Relaxed structures: I4/mmm Bi2O2Te(103) on P21/m TiS3(10-1)

3 cells of Bi2O2Te(103) on 3 of TiS3(10-1), with [33-1] along [111]; the film is strained by −1.8% and −4.7% in the plane and +3.2% along its normal. The learned potential PET-MAD placed the film on the substrate, for up to three pairs of terminations. DFT then relaxed up to 6 Å on each side of the interface, with the rest of the substrate held and the rest of the film rigid, and the same atoms of each slab alone.

The interface (48 Bi, 48 O, 90 S, 24 Te and 30 Ti atoms), relaxed in r2SCAN+rVV10:
240
Lattice="3.4028 9.5479 0 -10.2085 0 0 0 0 60.48" pbc="T T F"
S -5.953 6.166 7.619
S -2.551 6.166 7.619
S 0.852 6.166 7.619
S -5.958 2.989 7.8
S -2.555 2.989 7.8
S 0.847 2.989 7.8
S -4.253 8.893 7.939
S -0.85 8.893 7.939
S 2.553 8.893 7.939
Ti -7.657 4.705 8.468
Ti -4.254 4.705 8.468
Ti -0.851 4.705 8.468
Ti -5.956 7.973 9.491
Ti -2.553 7.973 9.491
Ti 0.85 7.973 9.491
S -7.655 0.204 9.788
S -4.253 0.204 9.788
S -0.85 0.204 9.788
S -5.954 3.477 9.796
S -2.551 3.477 9.796
S 0.852 3.477 9.796
S -7.655 6.388 10.288
S -4.252 6.388 10.288
S -0.849 6.388 10.288
S -5.955 8.185 12.157
S -2.552 8.185 12.157
S 0.851 8.185 12.157
S -7.656 1.445 12.544
S -4.253 1.445 12.544
S -0.851 1.445 12.544
S -5.955 4.786 12.534
S -2.552 4.786 12.534
S 0.851 4.786 12.534
Ti -7.656 6.562 12.871
Ti -4.254 6.562 12.871
Ti -0.851 6.562 12.871
Ti -9.358 0.463 14.074
Ti -5.955 0.463 14.074
Ti -2.552 0.463 14.074
S -7.656 2.239 14.412
S -4.253 2.239 14.412
S -0.851 2.239 14.412
S -5.955 5.58 14.401
S -2.552 5.58 14.401
S 0.851 5.58 14.401
S -4.254 8.388 14.788
S -0.851 8.388 14.788
S 2.552 8.388 14.788
S -9.358 0.649 16.721
S -5.955 0.649 16.721
S -2.552 0.649 16.721
S -7.656 3.457 17.108
S -4.253 3.457 17.108
S -0.851 3.457 17.108
S -5.955 6.798 17.098
S -2.552 6.798 17.098
S 0.851 6.798 17.098
Ti -4.253 8.574 17.435
Ti -0.851 8.574 17.435
Ti 2.552 8.574 17.435
Ti -5.955 2.474 18.638
Ti -2.552 2.474 18.638
Ti 0.851 2.474 18.638
S -7.656 4.25 18.976
S -4.254 4.25 18.976
S -0.851 4.25 18.976
S -5.955 7.592 18.966
S -2.552 7.592 18.966
S 0.851 7.592 18.966
S -7.656 0.852 19.353
S -4.253 0.852 19.353
S -0.851 0.852 19.353
S -5.955 2.661 21.285
S -2.552 2.661 21.285
S 0.851 2.661 21.285
S -7.656 5.469 21.672
S -4.254 5.469 21.672
S -0.851 5.469 21.672
S -5.955 8.81 21.662
S -2.552 8.81 21.662
S 0.851 8.81 21.662
Ti -7.656 1.038 22
Ti -4.253 1.038 22
Ti -0.851 1.038 22
Ti -5.955 4.486 23.202
Ti -2.552 4.486 23.202
Ti 0.851 4.486 23.202
S -9.358 0.056 23.53
S -5.955 0.056 23.53
S -2.552 0.056 23.53
S -7.656 6.262 23.54
S -4.253 6.262 23.54
S -0.851 6.262 23.54
S -7.668 2.857 23.917
S -4.255 2.858 23.905
S -0.847 2.857 23.922
S -5.981 4.671 25.783
S -2.566 4.657 25.772
S 0.857 4.662 25.885
S -5.951 1.288 26.195
S -9.362 1.25 26.318
S -2.58 1.273 26.258
S -0.801 7.412 26.299
S -4.258 7.639 26.269
S 2.398 7.503 26.4
Ti -4.279 3.051 26.544
Ti -7.66 3.036 26.562
Ti -0.871 3.052 26.563
Ti -5.951 6.407 27.616
Ti -2.584 6.387 27.585
Ti 0.815 6.51 28.028
S -5.981 2.036 28.097
S -2.573 2.12 28.116
S -9.381 2.159 28.144
S -0.969 8.272 28.152
S -4.286 8.072 28.303
S 2.728 8.222 28.302
S -4.298 4.868 28.37
S -7.62 4.839 28.53
S -0.956 4.839 28.452
O 0.768 6.59 30.026
O -6.279 2.777 30.689
O -0.808 9.319 30.721
Bi -6.76 4.748 31.2
Bi -8.37 1.512 31.344
Bi -0.465 4.823 31.287
Bi -2.647 7.989 31.444
Te -5.777 8.108 31.375
Bi 0.921 8.213 31.4
Te -1.185 1.831 31.466
Bi -4.589 1.75 31.673
Te -3.464 4.964 31.669
O -8.571 3.855 32.059
O -6.354 0.554 32.258
O -0.69 7.01 32.296
O -8.553 1.447 33.551
O -0.598 4.64 33.676
O -2.893 7.825 33.653
Bi -0.211 0.196 34.325
Bi -2.402 3.381 34.322
Te -5.7 3.464 34.315
Bi -4.717 6.508 34.312
Te 2.239 6.652 34.34
Te -3.432 0.288 34.415
Bi 1.277 3.61 34.39
Bi -6.729 0.37 34.526
Bi -0.98 6.744 34.528
O -0.51 2.287 35.206
O -2.834 5.477 35.218
O -5.114 8.678 35.189
O -2.765 3.129 36.617
O -5.034 6.312 36.617
O 2.906 9.495 36.617
Bi -4.589 1.869 37.312
Bi -6.857 5.052 37.312
Bi 1.083 8.235 37.312
Te -7.839 1.963 37.39
Te 0.101 5.145 37.39
Te -2.168 8.328 37.39
Bi -0.893 2.048 37.468
Bi -3.162 5.231 37.468
Bi -5.431 8.413 37.468
O -2.709 0.791 38.165
O -4.978 3.973 38.165
O -7.246 7.156 38.165
O -4.894 1.636 39.609
O -7.163 4.818 39.609
O 0.777 8.001 39.609
Bi -6.718 0.376 40.304
Bi 1.222 3.558 40.304
Bi -1.047 6.741 40.304
Te -9.969 0.469 40.382
Te -2.029 3.652 40.382
Te -4.297 6.835 40.382
Bi -3.023 0.554 40.46
Bi -5.291 3.737 40.46
Bi -7.56 6.92 40.46
O -7.107 2.48 41.157
O 0.833 5.662 41.157
O -1.436 8.845 41.157
O -7.024 0.142 42.6
O 0.916 3.325 42.6
O -1.352 6.507 42.6
Bi -0.907 2.065 43.295
Bi -3.176 5.247 43.295
Bi -5.444 8.43 43.295
Te -4.158 2.158 43.373
Te -6.426 5.341 43.373
Te 1.514 8.524 43.373
Bi -7.42 2.243 43.452
Bi 0.52 5.426 43.452
Bi -1.749 8.609 43.452
O -9.236 0.986 44.148
O -1.296 4.169 44.148
O -3.565 7.351 44.148
O -1.213 1.831 45.592
O -3.481 5.014 45.592
O -5.75 8.196 45.592
Bi -3.037 0.571 46.287
Bi -5.305 3.754 46.287
Bi -7.574 6.936 46.287
Bi -9.55 0.75 46.443
Te -6.287 0.665 46.365
Te -8.556 3.847 46.365
Bi -1.61 3.932 46.443
Te -0.616 7.03 46.365
Bi -3.878 7.115 46.443
O -3.426 2.675 47.14
O -5.694 5.858 47.14
O 2.246 9.04 47.14
O -3.386 0.311 48.558
O -5.655 3.493 48.558
O 2.285 6.676 48.558
Bi -7.451 2.226 49.175
Bi 0.489 5.408 49.175
Bi -1.78 8.591 49.175
Te -0.521 2.329 49.336
Te -2.79 5.511 49.336
Te -5.058 8.694 49.336
Bi -3.782 2.433 49.493
Bi -6.05 5.616 49.493
Bi 1.89 8.798 49.493
O -5.621 1.128 50.076
O -7.889 4.311 50.076
O 0.051 7.494 50.076
O -7.757 2.004 51.47
O 0.183 5.187 51.47
O -2.086 8.37 51.47
Bi -9.498 0.739 52.106
Bi -1.558 3.921 52.106
Bi -3.827 7.104 52.106
Te -2.686 0.8 52.265
Bi -5.887 0.934 52.306
Te -4.955 3.982 52.265
Bi -8.155 4.117 52.306
Te -7.223 7.165 52.265
Bi -0.215 7.299 52.306
O 0.257 2.847 52.904
O -2.011 6.03 52.904
O -4.28 9.213 52.904

The strained slab of I4/mmm Bi2O2Te(103) alone (48 Bi, 48 O and 24 Te atoms), relaxed in r2SCAN+rVV10:
120
Lattice="3.4028 9.5479 0 -10.2085 0 0 0 0 35.84" pbc="T T F"
O -6.501 2.936 6.845
O 1.44 6.118 6.845
O -0.829 9.301 6.845
Bi -8.322 1.652 7.489
Bi -0.381 4.835 7.489
Bi -2.65 8.017 7.489
Te -1.272 1.809 7.557
Te -3.541 4.992 7.556
Te -5.809 8.175 7.556
Bi -4.708 1.849 7.652
Bi -6.976 5.032 7.652
Bi 0.964 8.216 7.652
O -6.419 0.601 8.338
O -8.687 3.784 8.339
O -0.747 6.966 8.339
O -8.567 1.468 9.706
O -0.627 4.651 9.707
O -2.896 7.833 9.706
Bi -0.198 0.17 10.315
Bi -2.466 3.352 10.314
Bi -4.735 6.535 10.315
Te -3.452 0.271 10.431
Te -5.721 3.454 10.431
Te 2.219 6.636 10.432
Bi -6.736 0.375 10.612
Bi 1.204 3.557 10.612
Bi -1.065 6.74 10.612
O -0.586 2.295 11.246
O -2.854 5.477 11.245
O -5.122 8.66 11.246
O -2.812 3.114 12.661
O -5.081 6.297 12.661
O 2.859 9.479 12.661
Te -7.886 1.948 13.434
Bi -4.636 1.854 13.356
Bi -6.904 5.037 13.356
Te 0.054 5.13 13.434
Bi 1.036 8.22 13.356
Te -2.215 8.313 13.434
Bi -0.94 2.033 13.513
Bi -3.209 5.215 13.513
Bi -5.477 8.398 13.513
O -2.756 0.776 14.21
O -5.025 3.958 14.21
O -7.293 7.141 14.21
O -4.941 1.621 15.653
O -7.21 4.803 15.653
O 0.73 7.986 15.653
Bi -6.765 0.361 16.348
Bi 1.175 3.543 16.348
Bi -1.093 6.726 16.348
Te -10.015 0.454 16.426
Te -2.076 3.637 16.426
Te -4.344 6.819 16.426
Bi -3.07 0.539 16.505
Bi -5.338 3.722 16.505
Bi -7.607 6.904 16.505
O -7.154 2.465 17.201
O 0.786 5.647 17.201
O -1.483 8.83 17.201
O -7.07 0.127 18.645
O 0.87 3.31 18.645
O -1.399 6.492 18.645
Bi -0.954 2.05 19.34
Bi -3.223 5.232 19.34
Bi -5.491 8.415 19.34
Te -4.205 2.143 19.418
Te -6.473 5.326 19.418
Te 1.467 8.508 19.418
Bi -7.467 2.228 19.496
Bi 0.473 5.411 19.496
Bi -1.796 8.594 19.496
O -9.283 0.971 20.193
O -1.343 4.154 20.193
O -3.612 7.336 20.193
O -1.26 1.816 21.636
O -3.528 4.999 21.636
O -5.797 8.181 21.636
Bi -3.083 0.556 22.331
Bi -5.352 3.739 22.331
Bi -7.621 6.921 22.331
Te -6.334 0.65 22.409
Te -8.603 3.832 22.409
Te -0.663 7.015 22.409
Bi -9.597 0.735 22.488
Bi -1.657 3.917 22.488
Bi -3.925 7.1 22.488
O -3.473 2.66 23.185
O -5.741 5.843 23.185
O 2.199 9.025 23.185
O -3.433 0.296 24.603
O -5.701 3.478 24.603
O 2.239 6.661 24.603
Bi -7.498 2.211 25.219
Bi 0.442 5.393 25.219
Bi -1.827 8.576 25.219
Te -0.568 2.314 25.38
Te -2.837 5.496 25.38
Te -5.105 8.679 25.38
Bi -3.829 2.418 25.537
Bi -6.097 5.601 25.537
Bi 1.843 8.783 25.537
O -5.668 1.113 26.121
O -7.936 4.296 26.121
O 0.004 7.478 26.121
O -7.804 1.989 27.514
O 0.136 5.172 27.514
O -2.133 8.354 27.514
Bi -9.545 0.724 28.15
Bi -1.605 3.906 28.15
Bi -3.873 7.089 28.15
Te -2.733 0.785 28.309
Te -5.002 3.967 28.309
Te -7.27 7.15 28.309
Bi -5.934 0.919 28.35
Bi -8.202 4.101 28.35
Bi -0.262 7.284 28.35
O 0.21 2.832 28.948
O -2.058 6.015 28.948
O -4.327 9.198 28.948
